Relaxed crystal structures

Cs2ZrTi3O9 (P63/m), relaxed in r2SCAN:
{"group": "P6_3/m", "cell": {"a": 7.52, "c": 10.922}, "sites": [["Cs", "4f", "1/3", "2/3", 0.0594], ["Zr", "2b", 0, 0, 0], ["Ti", "6h", 0.3731, 0.2418, 0.25], ["O", "6h", 0.4896, 0.075, 0.25], ["O", "12i", 0.2354, 0.2159, 0.1122]]}

Cs8Zr4Ti12O35Te (P1), relaxed in r2SCAN:
{"group": "P1", "cell": {"a": 15.256, "b": 7.636, "c": 10.931, "alpha": 90.72, "beta": 90.25, "gamma": 120.41}, "sites": [["Cs", "1a", 0.1575, 0.598, 0.037], ["Cs", "1a", 0.1103, 0.5433, 0.4631], ["Cs", "1a", 0.3297, 0.2772, 0.5648], ["Cs", "1a", 0.3227, 0.2619, 0.9416], ["Cs", "1a", 0.6597, 0.6126, 0.054], ["Cs", "1a", 0.659, 0.5983, 0.4369], ["Cs", "1a", 0.8191, 0.2664, 0.5663], ["Cs", "1a", 0.8323, 0.2841, 0.9347], ["Zr", "1a", -0.0055, -0.0561, -0.003], ["Zr", "1a", -0.0194, -0.0649, 0.4929], ["Zr", "1a", 0.4832, -0.0784, -0.0139], ["Zr", "1a", 0.5002, -0.0654, 0.4982], ["Ti", "1a", 0.1695, 0.2106, 0.2525], ["Ti", "1a", 0.4341, 0.1072, 0.2149], ["Ti", "1a", 0.4269, 0.5642, 0.2479], ["Ti", "1a", 0.6726, 0.1696, 0.2496], ["Ti", "1a", 0.8644, 0.0703, 0.2421], ["Ti", "1a", 0.9161, 0.5612, 0.2377], ["Ti", "1a", 0.301, 0.6987, 0.7308], ["Ti", "1a", 0.1077, 0.8055, 0.7443], ["Ti", "1a", 0.0547, 0.31, 0.7476], ["Ti", "1a", 0.8055, 0.7026, 0.7449], ["Ti", "1a", 0.6136, 0.8009, 0.758], ["Ti", "1a", 0.5636, 0.3129, 0.7465], ["Te", "1a", 0.2298, 0.9565, 0.2819], ["O", "1a", 0.4695, 0.377, 0.2237], ["O", "1a", 0.2877, 0.4581, 0.2585], ["O", "1a", 0.7308, 0.0118, 0.2198], ["O", "1a", 0.9431, 0.3516, 0.2445], ["O", "1a", 0.7743, 0.4336, 0.2252], ["O", "1a", 0.241, 0.8583, 0.738], ["O", "1a", 0.0283, 0.5226, 0.7485], ["O", "1a", 0.1957, 0.4332, 0.7329], ["O", "1a", 0.7467, 0.8636, 0.7561], ["O", "1a", 0.5337, 0.52, 0.7539], ["O", "1a", 0.7033, 0.4336, 0.7482], ["O", "1a", 0.1105, 0.1698, 0.105], ["O", "1a", 0.0884, 0.1622, 0.3811], ["O", "1a", 0.3773, -0.0359, 0.0744], ["O", "1a", 0.4351, -0.0041, 0.3561], ["O", "1a", 0.471, 0.7064, 0.1105], ["O", "1a", 0.4898, 0.6961, 0.3867], ["O", "1a", 0.5663, 0.1349, 0.1491], ["O", "1a", 0.639, 0.1511, 0.4042], ["O", "1a", 0.8875, -0.0381, 0.1096], ["O", "1a", 0.8721, -0.034, 0.3844], ["O", "1a", 0.9736, 0.699, 0.1023], ["O", "1a", 0.9603, 0.6966, 0.3794], ["O", "1a", 0.3693, 0.733, 0.5927], ["O", "1a", 0.3766, 0.7232, 0.864], ["O", "1a", 0.0835, 0.9042, 0.609], ["O", "1a", 0.1006, 0.9211, 0.8837], ["O", "1a", -0.0097, 0.1597, 0.616], ["O", "1a", 0.0055, 0.1799, 0.8864], ["O", "1a", 0.8619, 0.7231, 0.5997], ["O", "1a", 0.8821, 0.7356, 0.8756], ["O", "1a", 0.597, 0.9062, 0.6219], ["O", "1a", 0.6032, 0.9138, 0.8984], ["O", "1a", 0.5091, 0.1728, 0.6076], ["O", "1a", 0.5158, 0.1758, 0.8836]]}

Cs8Zr4Ti6Ge6O35Te (P1), relaxed in r2SCAN:
{"group": "P1", "cell": {"a": 15.059, "b": 7.614, "c": 10.828, "alpha": 90.56, "beta": 90.18, "gamma": 120.84}, "sites": [["Cs", "1a", 0.1575, 0.598, 0.037], ["Cs", "1a", 0.128, 0.5446, 0.4612], ["Cs", "1a", 0.3327, 0.2878, 0.5649], ["Cs", "1a", 0.3233, 0.2706, 0.9401], ["Cs", "1a", 0.6623, 0.6185, 0.0508], ["Cs", "1a", 0.6567, 0.6011, 0.438], ["Cs", "1a", 0.8248, 0.2798, 0.5649], ["Cs", "1a", 0.8318, 0.287, 0.9334], ["Zr", "1a", 0.9956, 0.9533, 0.9927], ["Zr", "1a", 0.9811, 0.9442, 0.4921], ["Zr", "1a", 0.4834, 0.9273, 0.98], ["Zr", "1a", 0.4998, 0.9364, 0.5009], ["Ge", "1a", 0.1672, 0.1937, 0.2464], ["Ti", "1a", 0.434, 0.1111, 0.2127], ["Ti", "1a", 0.4215, 0.5656, 0.2462], ["Ti", "1a", 0.6737, 0.1751, 0.2489], ["Ti", "1a", 0.8673, 0.0788, 0.243], ["Ti", "1a", 0.9202, 0.5716, 0.2376], ["Ge", "1a", 0.2991, 0.7019, 0.7307], ["Ti", "1a", 0.109, 0.8082, 0.7399], ["Ge", "1a", 0.0576, 0.3193, 0.7457], ["Ge", "1a", 0.8042, 0.7071, 0.7446], ["Ge", "1a", 0.6133, 0.7913, 0.7538], ["Ge", "1a", 0.568, 0.3206, 0.745], ["Te", "1a", 0.2286, 0.9581, 0.2864], ["O", "1a", 0.4648, 0.3792, 0.2213], ["O", "1a", 0.2789, 0.448, 0.2572], ["O", "1a", 0.732, 0.0191, 0.2157], ["O", "1a", 0.9473, 0.3616, 0.2442], ["O", "1a", 0.7762, 0.4413, 0.2246], ["O", "1a", 0.2444, 0.8587, 0.7374], ["O", "1a", 0.031, 0.5229, 0.7446], ["O", "1a", 0.1953, 0.4399, 0.7341], ["O", "1a", 0.7456, 0.8586, 0.7553], ["O", "1a", 0.5363, 0.5186, 0.7509], ["O", "1a", 0.7045, 0.4422, 0.7466], ["O", "1a", 0.1144, 0.1786, 0.1002], ["O", "1a", 0.0832, 0.161, 0.3674], ["O", "1a", 0.3765, 0.9701, 0.0704], ["O", "1a", 0.4325, 0.9953, 0.3557], ["O", "1a", 0.4667, 0.7116, 0.108], ["O", "1a", 0.4842, 0.6953, 0.3873], ["O", "1a", 0.5673, 0.1408, 0.1453], ["O", "1a", 0.6393, 0.1514, 0.4056], ["O", "1a", 0.889, 0.9685, 0.1094], ["O", "1a", 0.8679, 0.9696, 0.3881], ["O", "1a", 0.9779, 0.7113, 0.1001], ["O", "1a", 0.9604, 0.7018, 0.3824], ["O", "1a", 0.3636, 0.7343, 0.5933], ["O", "1a", 0.3717, 0.7259, 0.8611], ["O", "1a", 0.0878, 0.912, 0.6044], ["O", "1a", 0.101, 0.9246, 0.8786], ["O", "1a", 1.0001, 0.1775, 0.6134], ["O", "1a", 0.0106, 0.1949, 0.8829], ["O", "1a", 0.8602, 0.7313, 0.6029], ["O", "1a", 0.8751, 0.7391, 0.8764], ["O", "1a", 0.5947, 0.8875, 0.6195], ["O", "1a", 0.5986, 0.8936, 0.8903], ["O", "1a", 0.5157, 0.1847, 0.6094], ["O", "1a", 0.5232, 0.1898, 0.8811]]}

Cs6K2Zr4Ti12O35Te (P1), relaxed in r2SCAN:
{"group": "P1", "cell": {"a": 15.294, "b": 7.565, "c": 10.895, "alpha": 90.59, "beta": 90.45, "gamma": 120.61}, "sites": [["K", "1a", 0.1847, 0.5882, 0.0457], ["K", "1a", 0.0769, 0.5032, 0.4472], ["Cs", "1a", 0.3272, 0.2726, 0.5587], ["Cs", "1a", 0.3246, 0.2552, 0.9409], ["Cs", "1a", 0.6567, 0.6061, 0.0536], ["Cs", "1a", 0.6602, 0.5959, 0.4375], ["Cs", "1a", 0.8165, 0.2688, 0.5662], ["Cs", "1a", 0.8388, 0.2909, 0.9353], ["Zr", "1a", -0.0034, -0.0485, -0.0042], ["Zr", "1a", -0.0187, -0.0613, 0.4927], ["Zr", "1a", 0.481, -0.0846, -0.0138], ["Zr", "1a", 0.501, -0.0692, 0.4987], ["Ti", "1a", 0.1689, 0.1999, 0.2546], ["Ti", "1a", 0.4253, 0.0868, 0.2167], ["Ti", "1a", 0.4288, 0.56, 0.2498], ["Ti", "1a", 0.6691, 0.166, 0.2468], ["Ti", "1a", 0.8611, 0.0676, 0.239], ["Ti", "1a", 0.9133, 0.5626, 0.2385], ["Ti", "1a", 0.301, 0.6999, 0.7308], ["Ti", "1a", 0.1108, 0.8141, 0.7429], ["Ti", "1a", 0.0554, 0.3175, 0.7426], ["Ti", "1a", 0.8055, 0.7046, 0.7467], ["Ti", "1a", 0.6152, 0.804, 0.7587], ["Ti", "1a", 0.5625, 0.3106, 0.7452], ["Te", "1a", 0.2151, 0.9151, 0.282], ["O", "1a", 0.463, 0.3604, 0.2278], ["O", "1a", 0.29, 0.4438, 0.2602], ["O", "1a", 0.7269, 0.006, 0.2189], ["O", "1a", 0.9395, 0.3508, 0.2472], ["O", "1a", 0.7713, 0.4325, 0.2225], ["O", "1a", 0.244, 0.8663, 0.738], ["O", "1a", 0.0287, 0.5299, 0.7417], ["O", "1a", 0.1948, 0.4341, 0.7272], ["O", "1a", 0.7484, 0.8691, 0.76], ["O", "1a", 0.534, 0.5206, 0.7532], ["O", "1a", 0.7022, 0.4327, 0.7501], ["O", "1a", 0.1128, 0.1794, 0.1066], ["O", "1a", 0.09, 0.1722, 0.3816], ["O", "1a", 0.3704, -0.0564, 0.0751], ["O", "1a", 0.4281, -0.0295, 0.3548], ["O", "1a", 0.4722, 0.6988, 0.1099], ["O", "1a", 0.4933, 0.6909, 0.3895], ["O", "1a", 0.5607, 0.1283, 0.1485], ["O", "1a", 0.6366, 0.1523, 0.4018], ["O", "1a", 0.8871, -0.0298, 0.1035], ["O", "1a", 0.8721, -0.0386, 0.3797], ["O", "1a", 0.9707, 0.7057, 0.1047], ["O", "1a", 0.9573, 0.6909, 0.3836], ["O", "1a", 0.3743, 0.732, 0.598], ["O", "1a", 0.3699, 0.7106, 0.8688], ["O", "1a", 0.0858, 0.9165, 0.6088], ["O", "1a", 0.1018, 0.9266, 0.8832], ["O", "1a", -0.0103, 0.1717, 0.6086], ["O", "1a", 0.0093, 0.1908, 0.8843], ["O", "1a", 0.8625, 0.7291, 0.6015], ["O", "1a", 0.8837, 0.7382, 0.8757], ["O", "1a", 0.6012, 0.9137, 0.6223], ["O", "1a", 0.6017, 0.9138, 0.8988], ["O", "1a", 0.5101, 0.1759, 0.6035], ["O", "1a", 0.51, 0.1674, 0.8809]]}

Cs8Zr4Ti6Si6O35Te (P1), relaxed in r2SCAN:
{"group": "P1", "cell": {"a": 15.098, "b": 7.419, "c": 10.708, "alpha": 90.32, "beta": 91.21, "gamma": 119.43}, "sites": [["Cs", "1a", 0.1575, 0.598, 0.037], ["Cs", "1a", 0.1623, 0.595, 0.4168], ["Cs", "1a", 0.331, 0.2758, 0.551], ["Cs", "1a", 0.3193, 0.2597, 0.9216], ["Cs", "1a", 0.6669, 0.6082, 0.0632], ["Cs", "1a", 0.6179, 0.5375, 0.4293], ["Cs", "1a", 0.8105, 0.1016, 0.5342], ["Cs", "1a", 0.8291, 0.2552, 0.9132], ["Zr", "1a", 0.9933, 0.9279, 0.9881], ["Zr", "1a", 0.0239, 0.9561, 0.4445], ["Zr", "1a", 0.4915, 0.927, 0.9783], ["Zr", "1a", 0.4919, 0.9287, 0.502], ["Si", "1a", 0.1938, 0.1763, 0.2188], ["Ti", "1a", 0.3782, 0.0704, 0.2384], ["Ti", "1a", 0.4227, 0.56, 0.2253], ["Ti", "1a", 0.6914, 0.1713, 0.2386], ["Si", "1a", 0.8878, 0.0972, 0.2215], ["Si", "1a", 0.9271, 0.5494, 0.2194], ["Si", "1a", 0.304, 0.6913, 0.7394], ["Ti", "1a", 0.1124, 0.7849, 0.7207], ["Ti", "1a", 0.0715, 0.2963, 0.7252], ["Ti", "1a", 0.7771, 0.6522, 0.7654], ["Si", "1a", 0.5971, 0.7579, 0.7407], ["Si", "1a", 0.5505, 0.2981, 0.7554], ["O", "1a", 0.2466, 0.0282, 0.2204], ["O", "1a", 0.4573, 0.3532, 0.2297], ["O", "1a", 0.2827, 0.4179, 0.1982], ["O", "1a", 0.7659, 0.0295, 0.2374], ["O", "1a", 0.951, 0.3532, 0.219], ["O", "1a", 0.8026, 0.4416, 0.2356], ["O", "1a", 0.2441, 0.8273, 0.7442], ["O", "1a", 0.0384, 0.5015, 0.7155], ["O", "1a", 0.214, 0.4433, 0.7308], ["O", "1a", 0.7182, 0.8172, 0.7499], ["O", "1a", 0.5304, 0.5005, 0.7451], ["O", "1a", 0.6717, 0.3955, 0.7926], ["O", "1a", 0.116, 0.116, 0.1021], ["O", "1a", 0.1479, 0.1695, 0.3547], ["O", "1a", 0.3921, 0.9347, 0.1109], ["O", "1a", 0.3946, 0.992, 0.3902], ["O", "1a", 0.4889, 0.697, 0.0931], ["O", "1a", 0.458, 0.683, 0.3759], ["O", "1a", 0.6197, 0.1365, 0.0972], ["O", "1a", 0.6165, 0.1151, 0.3765], ["O", "1a", 0.8995, 1.0033, 0.0915], ["O", "1a", 0.9268, 0.0226, 0.341], ["O", "1a", 0.9634, 0.6626, 0.0874], ["O", "1a", -0.0047, 0.7071, 0.3311], ["O", "1a", 0.3694, 0.7414, 0.614], ["O", "1a", 0.3651, 0.7188, 0.87], ["O", "1a", 0.1163, 0.9041, 0.5734], ["O", "1a", 0.0871, 0.8858, 0.8587], ["O", "1a", 0.0236, 0.1544, 0.5817], ["O", "1a", 0.0142, 0.1666, 0.8653], ["O", "1a", 0.8594, 0.7173, 0.8934], ["O", "1a", 0.5794, 0.8345, 0.6068], ["O", "1a", 0.5799, 0.8676, 0.8595], ["O", "1a", 0.5233, 0.183, 0.6205], ["O", "1a", 0.49, 0.1632, 0.8728], ["Te", "1a", 0.8521, 0.6061, 0.5655]]}

Cs7KZr4Ti6Ge6O35Te (P1), relaxed in r2SCAN:
{"group": "P1", "cell": {"a": 15.079, "b": 7.546, "c": 10.819, "alpha": 90.21, "beta": 90.66, "gamma": 120.87}, "sites": [["Cs", "1a", 0.16, 0.594, 0.037], ["K", "1a", 0.0866, 0.5042, 0.4426], ["Cs", "1a", 0.3323, 0.2914, 0.5646], ["Cs", "1a", 0.3272, 0.2665, 0.9388], ["Cs", "1a", 0.6667, 0.618, 0.0492], ["Cs", "1a", 0.6651, 0.5984, 0.4298], ["Cs", "1a", 0.8242, 0.2753, 0.5625], ["Cs", "1a", 0.8385, 0.2894, 0.9308], ["Zr", "1a", 1.0019, 0.957, 0.9947], ["Zr", "1a", 0.9869, 0.9492, 0.4819], ["Zr", "1a", 0.4866, 0.9124, 0.9833], ["Zr", "1a", 0.5072, 0.9312, 0.4895], ["Ge", "1a", 0.179, 0.1874, 0.2511], ["Ti", "1a", 0.4372, 0.105, 0.2104], ["Ge", "1a", 0.4279, 0.5575, 0.248], ["Ge", "1a", 0.6807, 0.1786, 0.2422], ["Ge", "1a", 0.8692, 0.0894, 0.2331], ["Ge", "1a", 0.9171, 0.5667, 0.234], ["Ti", "1a", 0.3049, 0.7026, 0.7265], ["Ti", "1a", 0.1119, 0.8116, 0.7374], ["Ge", "1a", 0.0586, 0.3148, 0.7365], ["Ti", "1a", 0.8114, 0.7077, 0.7409], ["Ti", "1a", 0.6185, 0.801, 0.7554], ["Ti", "1a", 0.5663, 0.3079, 0.7364], ["Te", "1a", 0.2342, 0.9375, 0.3008], ["O", "1a", 0.4677, 0.3746, 0.2213], ["O", "1a", 0.2922, 0.4441, 0.2556], ["O", "1a", 0.7382, 0.0317, 0.2012], ["O", "1a", 0.9459, 0.3641, 0.2428], ["O", "1a", 0.7792, 0.4425, 0.2169], ["O", "1a", 0.2467, 0.8662, 0.7342], ["O", "1a", 0.0343, 0.5234, 0.7378], ["O", "1a", 0.1944, 0.4337, 0.7232], ["O", "1a", 0.7538, 0.8713, 0.7562], ["O", "1a", 0.5363, 0.517, 0.7482], ["O", "1a", 0.7082, 0.4332, 0.742], ["O", "1a", 0.1246, 0.1701, 0.1043], ["O", "1a", 0.0986, 0.1793, 0.3697], ["O", "1a", 0.3819, 0.9703, 0.0685], ["O", "1a", 0.4366, 0.9678, 0.3417], ["O", "1a", 0.4687, 0.6981, 0.1122], ["O", "1a", 0.4881, 0.6728, 0.3877], ["O", "1a", 0.5788, 0.1454, 0.1434], ["O", "1a", 0.6468, 0.147, 0.3952], ["O", "1a", 0.8961, 0.9969, 0.1011], ["O", "1a", 0.8749, 0.9866, 0.3734], ["O", "1a", 0.9736, 0.7032, 0.1022], ["O", "1a", 0.959, 0.6954, 0.3739], ["O", "1a", 0.3759, 0.736, 0.591], ["O", "1a", 0.3772, 0.7101, 0.8627], ["O", "1a", 0.0879, 0.9148, 0.6009], ["O", "1a", 0.1043, 0.9209, 0.8803], ["O", "1a", 0.9996, 0.1824, 0.601], ["O", "1a", 0.0157, 0.1913, 0.8759], ["O", "1a", 0.8673, 0.7381, 0.593], ["O", "1a", 0.8876, 0.7384, 0.8739], ["O", "1a", 0.6053, 0.9131, 0.6183], ["O", "1a", 0.6079, 0.9094, 0.8989], ["O", "1a", 0.515, 0.1774, 0.5919], ["O", "1a", 0.5151, 0.1604, 0.8716]]}

Cd6AuScZrTi7O24 (R3), relaxed in r2SCAN:
{"group": "R3", "cell": {"a": 10.562, "c": 14.818}, "sites": [["Au", "3a", 0, 0, 0.4033], ["Sc", "3a", 0, 0, 0.6373], ["Cd", "9b", 0.4994, 0.0015, 0.3638], ["Cd", "9b", 0.5083, 0.0143, 0.6372], ["Ti", "3a", 0, 0, 0.1542], ["Zr", "3a", 0, 0, 0.8536], ["Ti", "9b", 0.501, -0.0038, 0.1479], ["Ti", "9b", 0.4936, -0.0028, 0.8499], ["O", "9b", 0.8334, 0.9703, 0.2391], ["O", "9b", 0.3435, 0.9821, 0.2397], ["O", "9b", 0.8543, 0.4928, 0.2418], ["O", "9b", 0.3339, 0.4932, 0.2405], ["O", "9b", 0.1619, 0.0311, 0.751], ["O", "9b", 0.6572, 0.0201, 0.7611], ["O", "9b", 0.164, 0.5222, 0.76], ["O", "9b", 0.6626, 0.5387, 0.7548]]}

Cd14AuScZr2Ti14O48 (R3), relaxed in r2SCAN:
{"group": "R3", "cell": {"a": 10.567, "c": 29.723}, "sites": [["Au", "3a", 0, 0, 0.2013], ["Sc", "3a", 0, 0, 0.3196], ["Cd", "3a", 0, 0, 0.6819], ["Cd", "3a", 0, 0, 0.8171], ["Cd", "9b", 0.5002, -0.0013, 0.1809], ["Cd", "9b", 0.4994, -0.0023, 0.3184], ["Cd", "9b", 0.5018, 0.0012, 0.6828], ["Cd", "9b", 0.4904, -0.0165, 0.8188], ["Ti", "3a", 0, 0, 0.0761], ["Zr", "3a", 0, 0, 0.4268], ["Ti", "3a", 0, 0, 0.5751], ["Zr", "3a", 0, 0, 0.9261], ["Ti", "9b", 0.4981, 0.006, 0.074], ["Ti", "9b", 0.505, 0.0017, 0.424], ["Ti", "9b", 0.5014, 0.0044, 0.5749], ["Ti", "9b", 0.5037, 0.0026, 0.9259], ["O", "9b", 0.1645, 0.0269, 0.1177], ["O", "9b", 0.6578, 0.0177, 0.1187], ["O", "9b", 0.1475, 0.5069, 0.1211], ["O", "9b", 0.6641, 0.5199, 0.1182], ["O", "9b", 0.1626, 0.0254, 0.6214], ["O", "9b", 0.6614, 0.0225, 0.6211], ["O", "9b", 0.1446, 0.512, 0.6218], ["O", "9b", 0.6662, 0.5068, 0.6209], ["O", "9b", 0.8373, 0.9678, 0.3755], ["O", "9b", 0.3415, 0.9777, 0.3781], ["O", "9b", 0.8383, 0.4781, 0.3785], ["O", "9b", 0.3361, 0.4761, 0.3784], ["O", "9b", 0.8334, 0.9739, 0.8786], ["O", "9b", 0.3407, 0.9799, 0.8816], ["O", "9b", 0.8367, 0.4772, 0.8806], ["O", "9b", 0.3416, 0.4645, 0.8787]]}

Cs8Zr3Ti12TaAsO35 (P1), relaxed in r2SCAN:
{"group": "P1", "cell": {"a": 15.259, "b": 7.597, "c": 10.896, "alpha": 90.25, "beta": 90.3, "gamma": 121.01}, "sites": [["Cs", "1a", 0.16, 0.62, 0.045], ["Cs", "1a", 0.1484, 0.6424, 0.4679], ["Cs", "1a", 0.3129, 0.3031, 0.5671], ["Cs", "1a", 0.3217, 0.3049, 0.9481], ["Cs", "1a", 0.6419, 0.6334, 0.0731], ["Cs", "1a", 0.6428, 0.6415, 0.4484], ["Cs", "1a", 0.8093, 0.3126, 0.5708], ["Cs", "1a", 0.8143, 0.321, 0.9522], ["Zr", "1a", -0.027, -0.0205, 0.0147], ["Ta", "1a", -0.0183, -0.0163, 0.5119], ["Zr", "1a", 0.4875, -0.0233, 0.0112], ["Zr", "1a", 0.4769, -0.0288, 0.5097], ["Ti", "1a", 0.1531, 0.2402, 0.2671], ["Ti", "1a", 0.367, 0.1102, 0.2599], ["Ti", "1a", 0.4088, 0.5969, 0.2579], ["Ti", "1a", 0.6717, 0.2149, 0.2696], ["Ti", "1a", 0.8633, 0.1143, 0.26], ["Ti", "1a", 0.9175, 0.6126, 0.2668], ["Ti", "1a", 0.2915, 0.7415, 0.7583], ["Ti", "1a", 0.0959, 0.8474, 0.7648], ["Ti", "1a", 0.042, 0.3513, 0.7595], ["Ti", "1a", 0.7937, 0.7455, 0.7536], ["Ti", "1a", 0.6011, 0.8413, 0.7594], ["Ti", "1a", 0.5495, 0.3506, 0.7595], ["As", "1a", 0.1862, 0.974, 0.2383], ["O", "1a", 0.4417, 0.3953, 0.2634], ["O", "1a", 0.2687, 0.4961, 0.2582], ["O", "1a", 0.7312, 0.0541, 0.2817], ["O", "1a", 0.9415, 0.3988, 0.2623], ["O", "1a", 0.7777, 0.4852, 0.2786], ["O", "1a", 0.2288, 0.9009, 0.7611], ["O", "1a", 0.0145, 0.5626, 0.759], ["O", "1a", 0.1824, 0.4725, 0.7625], ["O", "1a", 0.7358, 0.9061, 0.7508], ["O", "1a", 0.5194, 0.5571, 0.7613], ["O", "1a", 0.6906, 0.4749, 0.7466], ["O", "1a", 0.067, 0.2022, 0.1432], ["O", "1a", 0.0968, 0.1996, 0.4222], ["O", "1a", 0.3903, 0.0089, 0.1235], ["O", "1a", 0.3754, 0.0013, 0.4018], ["O", "1a", 0.4658, 0.7283, 0.1181], ["O", "1a", 0.4668, 0.7399, 0.3953], ["O", "1a", 0.6111, 0.1844, 0.1245], ["O", "1a", 0.5974, 0.1892, 0.4009], ["O", "1a", 0.8587, -0.0014, 0.1161], ["O", "1a", 0.8864, 0.0046, 0.3959], ["O", "1a", 0.9471, 0.7332, 0.1215], ["O", "1a", 0.9686, 0.7564, 0.411], ["O", "1a", 0.3551, 0.7561, 0.6195], ["O", "1a", 0.3664, 0.7747, 0.8913], ["O", "1a", 0.0776, 0.9584, 0.6273], ["O", "1a", 0.0802, 0.955, 0.9023], ["O", "1a", -0.0149, 0.2017, 0.6217], ["O", "1a", -0.0112, 0.2146, 0.8964], ["O", "1a", 0.8657, 0.7799, 0.6154], ["O", "1a", 0.8577, 0.7708, 0.8945], ["O", "1a", 0.5827, 0.9499, 0.6249], ["O", "1a", 0.5928, 0.9509, 0.8999], ["O", "1a", 0.4869, 0.2022, 0.6266], ["O", "1a", 0.5049, 0.2211, 0.9017]]}

Cs8Zr3Ti11GeTaAsO35 (P1), relaxed in r2SCAN:
{"group": "P1", "cell": {"a": 15.147, "b": 7.586, "c": 10.87, "alpha": 90.52, "beta": 90.33, "gamma": 120.47}, "sites": [["Cs", "1a", 0.16, 0.62, 0.045], ["Cs", "1a", 0.1443, 0.6709, 0.4647], ["Cs", "1a", 0.3117, 0.328, 0.5665], ["Cs", "1a", 0.3222, 0.3234, 0.9466], ["Cs", "1a", 0.6347, 0.6468, 0.0725], ["Cs", "1a", 0.6402, 0.6605, 0.4433], ["Cs", "1a", 0.8037, 0.3209, 0.5686], ["Cs", "1a", 0.8089, 0.3376, 0.9496], ["Zr", "1a", 0.9647, 0.9944, 0.0145], ["Ta", "1a", 0.9786, 0.9986, 0.5135], ["Zr", "1a", 0.4847, 0.9994, 0.0138], ["Zr", "1a", 0.4712, 0.9947, 0.5039], ["Ti", "1a", 0.1415, 0.2531, 0.2735], ["Ge", "1a", 0.35, 0.1238, 0.2553], ["Ti", "1a", 0.4007, 0.6117, 0.2565], ["Ti", "1a", 0.6736, 0.2337, 0.2695], ["Ti", "1a", 0.8719, 0.1397, 0.2503], ["Ti", "1a", 0.9144, 0.6325, 0.267], ["Ti", "1a", 0.2886, 0.7618, 0.7574], ["Ti", "1a", 0.0917, 0.8634, 0.7693], ["Ti", "1a", 0.0398, 0.3691, 0.7605], ["Ti", "1a", 0.789, 0.7624, 0.7493], ["Ti", "1a", 0.5948, 0.8585, 0.758], ["Ti", "1a", 0.5463, 0.3694, 0.7573], ["As", "1a", 0.1762, 0.9899, 0.2162], ["O", "1a", 0.4276, 0.4008, 0.2623], ["O", "1a", 0.2588, 0.502, 0.2552], ["O", "1a", 0.7405, 0.0869, 0.2846], ["O", "1a", 0.9418, 0.4243, 0.2561], ["O", "1a", 0.7748, 0.5069, 0.2813], ["O", "1a", 0.2256, 0.9205, 0.7655], ["O", "1a", 0.0112, 0.5792, 0.7613], ["O", "1a", 0.1805, 0.4921, 0.7602], ["O", "1a", 0.7303, 0.9219, 0.7455], ["O", "1a", 0.5149, 0.5749, 0.7612], ["O", "1a", 0.6879, 0.493, 0.7441], ["O", "1a", 0.0388, 0.2026, 0.1686], ["O", "1a", 0.1009, 0.219, 0.4339], ["O", "1a", 0.3961, 0.0519, 0.1277], ["O", "1a", 0.3743, 0.0376, 0.3939], ["O", "1a", 0.4581, 0.7435, 0.1175], ["O", "1a", 0.4586, 0.7542, 0.394], ["O", "1a", 0.614, 0.1979, 0.1224], ["O", "1a", 0.5971, 0.2014, 0.4006], ["O", "1a", 0.8455, 1.0112, 0.1039], ["O", "1a", 0.8918, 0.0269, 0.3888], ["O", "1a", 0.9423, 0.7544, 0.1222], ["O", "1a", 0.9707, 0.7757, 0.4113], ["O", "1a", 0.3493, 0.7829, 0.6148], ["O", "1a", 0.3647, 0.797, 0.8904], ["O", "1a", 0.073, 0.9707, 0.6309], ["O", "1a", 0.0756, 0.975, 0.9052], ["O", "1a", 0.9788, 0.2131, 0.6251], ["O", "1a", 0.9915, 0.2416, 0.9017], ["O", "1a", 0.8598, 0.7941, 0.6096], ["O", "1a", 0.8556, 0.7925, 0.8901], ["O", "1a", 0.5741, 0.9661, 0.6245], ["O", "1a", 0.5889, 0.9672, 0.9003], ["O", "1a", 0.4831, 0.2256, 0.623], ["O", "1a", 0.503, 0.2397, 0.8993]]}
